Relaxed crystal structures

KCo3CrS5 (R3m), relaxed in r2SCAN:
{"group": "R3m", "cell": {"a": 3.671, "c": 48.658}, "sites": [["Cr", "3a", 0, 0, 0], ["K", "3a", 0, 0, 0.4059], ["Co", "3a", 0, 0, 0.8038], ["Co", "3a", 0, 0, 0.5329], ["Co", "3a", 0, 0, 0.2618], ["S", "3a", 0, 0, 0.6929], ["S", "3a", 0, 0, 0.1201], ["S", "3a", 0, 0, 0.8503], ["S", "3a", 0, 0, 0.5795], ["S", "3a", 0, 0, 0.3083]]}

NaCo3CrS5 (Cm), relaxed in r2SCAN:
{"group": "Cm", "cell": {"a": 6.277, "b": 3.659, "c": 15.72, "beta": 97.78}, "sites": [["Cr", "2a", 0, 0, 0], ["Na", "2a", 0.4016, 0, 0.2043], ["Co", "2a", 0.7957, 0, 0.3845], ["Co", "2a", 0.5257, 0, 0.5805], ["Co", "2a", 0.2703, 0, 0.7757], ["S", "2a", 0.6944, 0, 0.0831], ["S", "2a", 0.1096, 0, 0.3298], ["S", "2a", 0.8405, 0, 0.5298], ["S", "2a", 0.5823, 0, 0.726], ["S", "2a", 0.3102, 0, 0.921]]}

Mn4CrS5 (Cmc21), relaxed in r2SCAN:
{"group": "Cmc2_1", "cell": {"a": 19.984, "b": 6.63, "c": 6.39}, "sites": [["Cr", "4a", 0, 0.3464, 0], ["Mn", "8b", 0.201, 0.3349, 0.0133], ["Mn", "8b", 0.401, 0.3371, 0.0132], ["S", "4a", 0, 0.3193, 0.3666], ["S", "8b", 0.1993, 0.3243, 0.3892], ["S", "8b", 0.3997, 0.3208, 0.3892]]}

NaCo3CrS5 (Cm), relaxed in r2SCAN:
{"group": "Cm", "cell": {"a": 6.279, "b": 3.662, "c": 31.164, "beta": 93.53}, "sites": [["Cr", "2a", 0, 0, 0], ["Cr", "2a", 0.3999, 0, 0.2054], ["Na", "2a", 0.6995, 0, 0.1025], ["Na", "2a", 0.0998, 0, 0.3077], ["Co", "2a", 0.7945, 0, 0.3977], ["Co", "2a", 0.1612, 0, 0.4957], ["Co", "2a", 0.5161, 0, 0.5934], ["Co", "2a", 0.8856, 0, 0.6917], ["Co", "2a", 0.2546, 0, 0.7898], ["Co", "2a", 0.6204, 0, 0.8878], ["S", "2a", 0.3467, 0, 0.0415], ["S", "2a", 0.0526, 0, 0.1643], ["S", "2a", 0.747, 0, 0.2467], ["S", "2a", 0.4536, 0, 0.3702], ["S", "2a", 0.8214, 0, 0.4704], ["S", "2a", 0.1774, 0, 0.5684], ["S", "2a", 0.5431, 0, 0.6663], ["S", "2a", 0.9121, 0, 0.7645], ["S", "2a", 0.2803, 0, 0.8626], ["S", "2a", 0.6509, 0, 0.9604]]}
